Relaxed surfaces of Ti2FeO5 (C2/c)

Miller indices refer to the conventional cell with roughly a = 10.1 Å, b = 5.1 Å, c = 7.2 Å, beta = 110.4°. A slab's termination, or an adsorbate's site, needn't be the most stable one. Unless it was free, the lattice is the bulk crystal's, which may come from another functional.

A (10-1) slab with H2O added as an adsorbate (16 Fe, 2 H, 81 O and 32 Ti atoms), relaxed in r2SCAN+U with the first 34 atoms held:
131
Lattice="10.0526 0 0 0 10.4015 0 0 0 27.9088" pbc="T T F"
O 7.808 4.173 6.233
O 2.782 8.83 6.232
O 3.841 5.678 6.809
O 8.867 7.326 6.808
O 4.096 0.705 6.877
O 9.122 1.896 6.876
Ti 7.388 2.829 7.208
Ti 2.363 10.174 7.208
O 0.624 4.302 7.327
O 5.651 8.701 7.328
O 5.453 3.406 7.527
O 0.427 9.597 7.527
Ti 2.17 5.279 7.556
Fe 8.703 5.276 7.636
Fe 3.677 7.727 7.636
Ti 7.197 7.724 7.556
O 6.825 0.847 7.667
O 1.799 1.753 7.668
Fe 8.715 0.126 7.836
Fe 3.689 2.475 7.838
O 6.63 6.051 7.958
O 1.603 6.952 7.959
Ti 5.266 0.036 8.124
Ti 0.239 2.565 8.123
Ti 5.071 5.081 8.205
Ti 0.045 7.924 8.205
O 8.232 3.416 8.748
O 3.207 9.586 8.748
O 3.103 4.336 8.81
O 8.129 8.666 8.811
O 9.228 6.374 9.322
O 4.202 6.629 9.323
O 9.408 1.18 9.446
O 4.382 1.421 9.448
O 0.496 3.376 10.045
O 5.522 9.624 10.037
O 5.419 4.485 10.096
O 0.397 8.52 10.095
Ti 3.46 0.101 10.497
Ti 8.5 2.497 10.507
Ti 3.466 5.335 10.616
Ti 8.491 7.663 10.614
O 1.876 0.948 10.821
O 6.906 1.651 10.812
O 1.81 6.127 10.859
O 6.837 6.876 10.859
Fe 9.994 5.215 11.014
Fe 4.966 7.785 11.011
Fe 10.015 0.017 11.07
Fe 4.99 2.587 11.065
O 3.097 3.549 11.3
O 8.13 4.298 11.255
O 3.102 8.705 11.253
O 8.127 9.458 11.291
Ti 1.488 2.729 11.535
Ti 6.517 10.275 11.514
Ti 6.528 5.085 11.584
Ti 1.499 7.915 11.578
O 4.512 0.685 12
O 9.55 1.917 12.008
O 4.477 5.958 12.042
O 9.51 7.045 12.038
O 5.619 3.726 12.694
O 0.621 4.084 12.713
O 5.644 8.924 12.703
O 0.604 9.272 12.697
O 6.786 0.754 13.36
O 1.773 1.868 13.388
O 6.759 5.888 13.395
O 1.73 7.106 13.406
Ti 9.787 2.732 13.84
Ti 4.731 10.292 13.803
Ti 4.751 5.073 13.887
Ti 9.787 7.923 13.887
O 8.179 8.741 14.114
O 3.14 9.486 14.15
O 8.168 3.508 14.151
O 3.148 4.268 14.18
Fe 6.28 7.781 14.327
Fe 1.275 0.018 14.376
Fe 6.296 2.585 14.384
Fe 1.253 5.212 14.359
O 9.456 0.929 14.53
O 4.425 1.672 14.529
O 9.4 6.149 14.597
O 4.363 6.851 14.596
Ti 7.817 0.135 14.77
Ti 2.783 2.463 14.847
Ti 7.805 5.3 14.901
Ti 2.773 7.694 14.9
O 0.82 3.333 15.325
O 5.845 9.666 15.289
O 5.755 4.429 15.359
O 0.724 8.573 15.372
O 1.993 1.151 16.048
O 1.859 6.39 15.987
O 6.888 6.62 15.956
O 7.055 1.42 16.053
O 8.144 9.546 16.602
O 3.117 3.398 16.732
O 8.069 4.385 16.652
O 3.049 8.621 16.666
Ti 6.169 10.274 17.135
Ti 1.173 2.715 17.242
O 4.592 0.856 17.3
Ti 5.985 5.225 17.272
Ti 0.962 7.754 17.284
O 9.631 1.73 17.43
Fe 2.558 5.313 17.575
Fe 7.565 7.67 17.566
Fe 2.509 0.056 17.696
Fe 7.577 2.524 17.717
O 4.444 6.079 17.739
O 9.462 6.945 17.748
Ti 9.061 0.083 17.874
O 0.777 4.391 17.919
O 5.803 8.613 17.873
Ti 4.087 2.412 18.043
O 5.607 3.481 18.029
O 0.559 9.497 18.077
Ti 8.893 4.957 18.205
Ti 3.872 8.045 18.202
O 7.159 5.896 18.524
O 2.158 7.125 18.546
O 7.355 0.499 18.592
O 2.279 1.994 18.599
O 8.451 3.604 19.163
O 3.516 9.459 19.171
H 4.2 0.588 19.891
O 4.603 1.494 19.944
H 5.558 1.346 20.027

A (10-1) slab with H2O added as an adsorbate (16 Fe, 2 H, 81 O and 32 Ti atoms), relaxed in r2SCAN+U with the first 34 atoms held:
131
Lattice="10.0526 0 0 0 10.4015 0 0 0 27.9088" pbc="T T F"
O 7.808 4.173 6.233
O 2.782 8.83 6.232
O 3.841 5.678 6.809
O 8.867 7.326 6.808
O 4.096 0.705 6.877
O 9.122 1.896 6.876
Ti 7.388 2.829 7.208
Ti 2.363 10.174 7.208
O 0.624 4.302 7.327
O 5.651 8.701 7.328
O 5.453 3.406 7.527
O 0.427 9.597 7.527
Ti 2.17 5.279 7.556
Fe 8.703 5.276 7.636
Fe 3.677 7.727 7.636
Ti 7.197 7.724 7.556
O 6.825 0.847 7.667
O 1.799 1.753 7.668
Fe 8.715 0.126 7.836
Fe 3.689 2.475 7.838
O 6.63 6.051 7.958
O 1.603 6.952 7.959
Ti 5.266 0.036 8.124
Ti 0.239 2.565 8.123
Ti 5.071 5.081 8.205
Ti 0.045 7.924 8.205
O 8.232 3.416 8.748
O 3.207 9.586 8.748
O 3.103 4.336 8.81
O 8.129 8.666 8.811
O 9.228 6.374 9.322
O 4.202 6.629 9.323
O 9.408 1.18 9.446
O 4.382 1.421 9.448
O 0.496 3.374 10.041
O 5.419 4.484 10.09
O 0.398 8.522 10.096
O 5.523 9.628 10.05
Ti 3.467 0.104 10.508
Ti 8.498 2.494 10.503
Ti 3.467 5.335 10.611
Ti 8.487 7.667 10.615
O 1.875 0.943 10.818
O 6.906 1.649 10.823
O 6.835 6.88 10.846
O 1.812 6.127 10.857
Fe 9.996 5.214 11.014
Fe 4.969 7.79 11.017
Fe 10.016 0.013 11.07
Fe 4.991 2.585 11.066
O 8.134 4.296 11.249
O 3.1 3.549 11.295
O 3.102 8.701 11.254
O 8.124 9.459 11.298
Ti 1.49 2.731 11.529
Ti 6.511 10.279 11.534
Ti 6.533 5.085 11.574
Ti 1.499 7.912 11.572
O 4.514 0.684 12.012
O 9.546 1.905 12.004
O 4.484 5.96 12.032
O 9.51 7.05 12.039
O 5.628 3.731 12.685
O 0.619 4.072 12.704
O 5.648 8.924 12.729
O 0.61 9.265 12.706
O 6.779 0.749 13.391
O 1.768 1.852 13.371
O 6.786 5.906 13.369
O 1.738 7.09 13.405
Ti 9.777 2.713 13.821
Ti 4.738 10.287 13.845
Ti 4.748 5.085 13.869
Ti 9.788 7.93 13.888
O 8.17 3.508 14.146
O 8.185 8.749 14.128
O 3.148 4.269 14.152
O 3.139 9.477 14.157
Fe 6.278 7.8 14.337
Fe 1.273 0.011 14.378
Fe 6.294 2.595 14.393
Fe 1.273 5.209 14.375
O 9.433 0.924 14.543
O 4.431 1.674 14.559
O 9.436 6.142 14.589
O 4.369 6.855 14.577
Ti 7.794 0.123 14.817
Ti 2.778 2.451 14.824
Ti 7.824 5.31 14.86
Ti 2.766 7.675 14.888
O 0.813 3.323 15.296
O 5.788 4.461 15.314
O 0.75 8.554 15.379
O 5.808 9.711 15.354
O 6.939 6.662 15.922
O 2.018 1.143 16.023
O 1.911 6.393 16.041
O 7.012 1.436 16.102
O 8.06 4.425 16.646
O 8.172 9.544 16.609
O 3.09 3.436 16.659
O 3.125 8.651 16.668
Ti 6.113 0.037 17.248
Ti 1.123 2.697 17.2
Ti 6.077 5.251 17.22
Ti 0.986 7.748 17.292
O 9.591 1.726 17.392
O 4.512 6.176 17.601
Fe 7.547 7.731 17.56
Fe 2.553 0.083 17.725
Fe 2.585 5.283 17.725
O 4.633 0.975 17.771
Fe 7.592 2.549 17.763
O 9.487 6.972 17.77
Ti 9.092 0.061 17.869
O 5.684 3.537 17.913
O 0.742 4.369 17.906
O 5.78 8.687 17.931
Ti 3.977 2.768 18.107
Ti 3.958 7.937 18.085
O 0.62 9.502 18.067
Ti 8.912 4.986 18.2
O 2.202 1.954 18.531
O 7.186 5.956 18.506
O 7.417 0.501 18.617
O 2.229 7.158 18.552
O 8.45 3.659 19.184
O 3.463 9.364 19.311
O 3.433 4.114 19.378
H 4.182 9.895 19.67
H 2.711 3.85 19.956

A (10-1) slab with NH3 added as an adsorbate (16 Fe, 3 H, 1 N, 80 O and 32 Ti atoms), relaxed in r2SCAN+U with the first 34 atoms held:
132
Lattice="10.0526 0 0 0 10.4015 0 0 0 27.9088" pbc="T T F"
O 7.808 4.173 6.233
O 2.782 8.83 6.232
O 3.841 5.678 6.809
O 8.867 7.326 6.808
O 4.096 0.705 6.877
O 9.122 1.896 6.876
Ti 7.388 2.829 7.208
Ti 2.363 10.174 7.208
O 0.624 4.302 7.327
O 5.651 8.701 7.328
O 5.453 3.406 7.527
O 0.427 9.597 7.527
Ti 2.17 5.279 7.556
Fe 8.703 5.276 7.636
Fe 3.677 7.727 7.636
Ti 7.197 7.724 7.556
O 6.825 0.847 7.667
O 1.799 1.753 7.668
Fe 8.715 0.126 7.836
Fe 3.689 2.475 7.838
O 6.63 6.051 7.958
O 1.603 6.952 7.959
Ti 5.266 0.036 8.124
Ti 0.239 2.565 8.123
Ti 5.071 5.081 8.205
Ti 0.045 7.924 8.205
O 8.232 3.416 8.748
O 3.207 9.586 8.748
O 3.103 4.336 8.81
O 8.129 8.666 8.811
O 9.228 6.374 9.322
O 4.202 6.629 9.323
O 9.408 1.18 9.446
O 4.382 1.421 9.448
O 0.497 3.375 10.045
O 5.521 9.626 10.04
O 5.419 4.485 10.095
O 0.396 8.521 10.094
Ti 3.462 0.102 10.5
Ti 8.5 2.498 10.508
Ti 3.465 5.336 10.615
Ti 8.49 7.665 10.614
O 1.877 0.949 10.821
O 6.906 1.652 10.814
O 1.811 6.127 10.858
O 6.836 6.877 10.857
Fe 9.995 5.215 11.012
Fe 4.966 7.787 11.013
Fe 10.015 0.017 11.067
Fe 4.99 2.588 11.065
O 3.097 3.55 11.3
O 8.13 4.299 11.254
O 3.103 8.705 11.253
O 8.124 9.459 11.291
Ti 1.489 2.728 11.534
Ti 6.514 10.277 11.517
Ti 6.529 5.086 11.582
Ti 1.5 7.915 11.578
O 4.511 0.689 12.005
O 9.551 1.917 12.009
O 4.478 5.958 12.041
O 9.51 7.046 12.036
O 5.621 3.727 12.694
O 0.622 4.084 12.713
O 5.644 8.927 12.707
O 0.603 9.275 12.694
O 6.783 0.756 13.364
O 1.773 1.865 13.389
O 6.762 5.893 13.391
O 1.73 7.11 13.402
Ti 9.788 2.729 13.839
Ti 4.734 10.294 13.813
Ti 4.75 5.075 13.883
Ti 9.787 7.927 13.884
O 8.177 8.743 14.109
O 3.139 9.491 14.149
O 8.169 3.507 14.151
O 3.15 4.265 14.176
Fe 6.279 7.785 14.329
Fe 1.277 0.019 14.379
Fe 6.297 2.586 14.388
Fe 1.255 5.213 14.351
O 9.456 0.927 14.534
O 4.428 1.672 14.548
O 9.4 6.151 14.593
O 4.363 6.853 14.596
Ti 7.814 0.132 14.772
Ti 2.781 2.462 14.849
Ti 7.808 5.3 14.892
Ti 2.775 7.699 14.9
O 0.822 3.329 15.322
O 5.84 9.672 15.301
O 5.76 4.435 15.35
O 0.721 8.575 15.368
O 1.858 6.39 15.976
O 6.891 6.624 15.952
O 2.01 1.15 16.06
O 7.055 1.417 16.062
O 8.073 4.39 16.649
O 8.149 9.536 16.591
O 3.109 3.414 16.728
O 3.042 8.621 16.663
Ti 1.172 2.716 17.242
Ti 6.188 10.269 17.161
Ti 5.993 5.24 17.259
Ti 0.967 7.751 17.283
O 4.616 0.846 17.411
O 9.632 1.736 17.422
Fe 2.554 5.312 17.562
Fe 7.571 7.669 17.565
Fe 2.527 0.056 17.729
Fe 7.588 2.525 17.717
O 4.443 6.066 17.746
O 9.463 6.943 17.751
Ti 9.08 0.077 17.851
O 0.774 4.393 17.921
O 5.809 8.609 17.88
Ti 4.097 2.445 18.035
O 5.629 3.493 17.992
O 0.57 9.491 18.082
Ti 8.893 4.961 18.2
Ti 3.873 8.036 18.197
O 7.162 5.9 18.527
O 2.15 7.106 18.54
O 7.395 0.48 18.594
O 2.272 2.005 18.601
O 8.448 3.61 19.17
O 3.482 9.404 19.188
H 4.268 0.827 20.126
N 4.542 1.814 20.109
H 5.527 1.881 20.349
H 4 2.29 20.821

A (10-1) slab with NH3 added as an adsorbate (16 Fe, 3 H, 1 N, 80 O and 32 Ti atoms), relaxed in r2SCAN+U with the first 34 atoms held:
132
Lattice="10.0526 0 0 0 10.4015 0 0 0 27.9088" pbc="T T F"
O 7.808 4.173 6.233
O 2.782 8.83 6.232
O 3.841 5.678 6.809
O 8.867 7.326 6.808
O 4.096 0.705 6.877
O 9.122 1.896 6.876
Ti 7.388 2.829 7.208
Ti 2.363 10.174 7.208
O 0.624 4.302 7.327
O 5.651 8.701 7.328
O 5.453 3.406 7.527
O 0.427 9.597 7.527
Ti 2.17 5.279 7.556
Fe 8.703 5.276 7.636
Fe 3.677 7.727 7.636
Ti 7.197 7.724 7.556
O 6.825 0.847 7.667
O 1.799 1.753 7.668
Fe 8.715 0.126 7.836
Fe 3.689 2.475 7.838
O 6.63 6.051 7.958
O 1.603 6.952 7.959
Ti 5.266 0.036 8.124
Ti 0.239 2.565 8.123
Ti 5.071 5.081 8.205
Ti 0.045 7.924 8.205
O 8.232 3.416 8.748
O 3.207 9.586 8.748
O 3.103 4.336 8.81
O 8.129 8.666 8.811
O 9.228 6.374 9.322
O 4.202 6.629 9.323
O 9.408 1.18 9.446
O 4.382 1.421 9.448
O 0.496 3.374 10.041
O 5.419 4.484 10.09
O 0.399 8.522 10.097
O 5.523 9.628 10.05
Ti 3.466 0.105 10.508
Ti 8.498 2.493 10.502
Ti 3.466 5.335 10.61
Ti 8.487 7.667 10.615
O 1.874 0.943 10.819
O 6.905 1.649 10.822
O 6.836 6.881 10.846
O 1.812 6.127 10.858
Fe 9.995 5.214 11.015
Fe 4.969 7.791 11.017
Fe 10.016 0.013 11.071
Fe 4.991 2.585 11.066
O 8.133 4.295 11.249
O 3.1 3.549 11.295
O 3.102 8.701 11.255
O 8.125 9.46 11.298
Ti 1.491 2.732 11.531
Ti 6.511 10.28 11.533
Ti 6.533 5.085 11.574
Ti 1.499 7.912 11.573
O 4.513 0.684 12.012
O 9.544 1.904 12.003
O 4.484 5.962 12.032
O 9.51 7.05 12.04
O 5.628 3.732 12.685
O 0.617 4.073 12.703
O 5.648 8.925 12.729
O 0.611 9.264 12.708
O 6.78 0.752 13.388
O 1.765 1.855 13.372
O 6.788 5.907 13.368
O 1.737 7.088 13.409
Ti 9.775 2.714 13.817
Ti 4.735 10.287 13.844
Ti 4.744 5.087 13.867
Ti 9.789 7.93 13.889
O 8.168 3.511 14.146
O 3.145 4.272 14.145
O 8.187 8.751 14.127
O 3.14 9.474 14.156
Fe 6.278 7.802 14.335
Fe 1.274 0.01 14.378
Fe 6.292 2.596 14.391
Fe 1.275 5.212 14.382
O 9.434 0.925 14.542
O 4.43 1.675 14.559
O 9.438 6.141 14.591
O 4.369 6.855 14.58
Ti 7.795 0.125 14.813
Ti 2.778 2.453 14.827
Ti 7.825 5.311 14.857
Ti 2.763 7.671 14.895
O 0.807 3.328 15.293
O 5.784 4.464 15.313
O 0.75 8.55 15.382
O 5.812 9.712 15.351
O 6.939 6.667 15.919
O 2.017 1.142 16.021
O 7.013 1.441 16.1
O 1.919 6.392 16.06
O 3.071 3.443 16.649
O 8.052 4.431 16.648
O 8.173 9.55 16.607
O 3.123 8.662 16.664
Ti 6.126 0.035 17.244
Ti 1.12 2.723 17.194
Ti 6.074 5.257 17.211
Ti 0.987 7.748 17.298
O 9.592 1.738 17.388
O 4.519 6.189 17.623
Fe 7.549 7.735 17.558
Fe 2.548 0.097 17.721
O 4.644 0.962 17.768
Fe 7.587 2.554 17.763
Fe 2.591 5.27 17.78
O 9.485 6.977 17.779
Ti 9.099 0.072 17.862
O 5.673 3.556 17.922
O 0.723 4.381 17.908
O 5.784 8.691 17.934
Ti 3.972 2.748 18.091
Ti 3.957 7.953 18.079
O 0.623 9.509 18.065
Ti 8.9 4.991 18.206
O 2.201 1.978 18.527
O 7.177 5.963 18.51
O 7.426 0.505 18.617
O 2.234 7.175 18.562
O 8.432 3.666 19.191
O 3.467 9.382 19.31
N 3.444 4.117 19.462
H 4.194 9.921 19.638
H 4.167 4.648 19.932
H 2.726 3.863 20.13

A (10-1) slab (16 Fe, 80 O and 32 Ti atoms), relaxed in r2SCAN+U with the first 34 atoms held:
128
Lattice="10.0526 0 0 0 10.4015 0 0 0 27.9088" pbc="T T F"
O 7.808 4.173 6.233
O 2.782 8.83 6.232
O 3.841 5.678 6.809
O 8.867 7.326 6.808
O 4.096 0.705 6.877
O 9.122 1.896 6.876
Ti 7.388 2.829 7.208
Ti 2.363 10.174 7.208
O 0.624 4.302 7.327
O 5.651 8.701 7.328
O 5.453 3.406 7.527
O 0.427 9.597 7.527
Ti 2.17 5.279 7.556
Fe 8.703 5.276 7.636
Fe 3.677 7.727 7.636
Ti 7.197 7.724 7.556
O 6.825 0.847 7.667
O 1.799 1.753 7.668
Fe 8.715 0.126 7.836
Fe 3.689 2.475 7.838
O 6.63 6.051 7.958
O 1.603 6.952 7.959
Ti 5.266 0.036 8.124
Ti 0.239 2.565 8.123
Ti 5.071 5.081 8.205
Ti 0.045 7.924 8.205
O 8.232 3.416 8.748
O 3.207 9.586 8.748
O 3.103 4.336 8.81
O 8.129 8.666 8.811
O 9.228 6.374 9.322
O 4.202 6.629 9.323
O 9.408 1.18 9.446
O 4.382 1.421 9.448
O 0.495 3.377 10.041
O 5.522 9.626 10.042
O 5.422 4.484 10.095
O 0.396 8.519 10.094
Ti 3.467 0.102 10.503
Ti 8.493 2.498 10.503
Ti 3.467 5.337 10.616
Ti 8.493 7.665 10.616
O 1.877 0.949 10.812
O 6.904 1.651 10.813
O 1.812 6.125 10.86
O 6.839 6.877 10.861
Fe 9.995 5.216 11.013
Fe 4.969 7.787 11.015
Fe 10.017 0.014 11.066
Fe 4.991 2.587 11.067
O 3.097 3.544 11.292
O 8.132 4.297 11.254
O 3.106 8.705 11.254
O 8.124 9.458 11.292
Ti 1.489 2.726 11.52
Ti 6.515 10.276 11.521
Ti 6.529 5.086 11.583
Ti 1.503 7.917 11.583
O 4.516 0.687 12.008
O 9.543 1.913 12.007
O 4.485 5.957 12.037
O 9.511 7.045 12.037
O 5.629 3.726 12.694
O 0.622 4.076 12.712
O 5.649 8.927 12.713
O 0.602 9.276 12.694
O 6.793 0.756 13.37
O 1.767 1.845 13.369
O 6.762 5.887 13.399
O 1.736 7.114 13.399
Ti 9.776 2.717 13.824
Ti 4.748 10.286 13.825
Ti 4.763 5.074 13.887
Ti 9.789 7.928 13.886
O 3.154 4.257 14.116
O 8.18 8.745 14.116
O 8.171 3.504 14.153
O 3.145 9.498 14.153
Fe 1.261 5.215 14.34
Fe 6.287 7.787 14.34
Fe 1.282 0.016 14.392
Fe 6.309 2.585 14.392
O 9.465 0.925 14.546
O 4.439 1.676 14.546
O 9.401 6.15 14.595
O 4.374 6.852 14.594
Ti 7.812 0.137 14.792
Ti 2.784 2.464 14.793
Ti 7.812 5.303 14.904
Ti 2.785 7.699 14.904
O 0.83 3.319 15.312
O 5.855 9.684 15.313
O 5.755 4.425 15.366
O 0.729 8.578 15.364
O 1.871 6.382 15.961
O 6.896 6.621 15.961
O 2.049 1.174 16.085
O 7.074 1.428 16.085
O 3.149 3.465 16.597
O 8.176 9.538 16.597
O 8.071 4.386 16.659
O 3.044 8.618 16.659
Ti 1.18 2.723 17.203
Ti 6.206 10.281 17.201
Ti 6.013 5.238 17.283
Ti 0.986 7.767 17.283
O 9.674 1.751 17.448
O 4.648 0.853 17.451
Fe 2.563 5.326 17.569
Fe 7.589 7.677 17.57
O 4.453 6.049 17.741
O 9.479 6.955 17.739
Fe 2.575 0.075 17.772
Fe 7.6 2.527 17.772
Ti 9.108 0.079 17.853
Ti 4.081 2.524 17.854
O 0.798 4.397 17.879
O 5.824 8.608 17.881
O 5.628 3.501 18.081
O 0.601 9.502 18.081
Ti 8.915 4.974 18.198
Ti 3.889 8.03 18.199
O 7.182 5.908 18.531
O 2.155 7.096 18.53
O 7.435 0.478 18.598
O 2.409 2.124 18.598
O 8.496 3.63 19.174
O 3.468 9.373 19.175
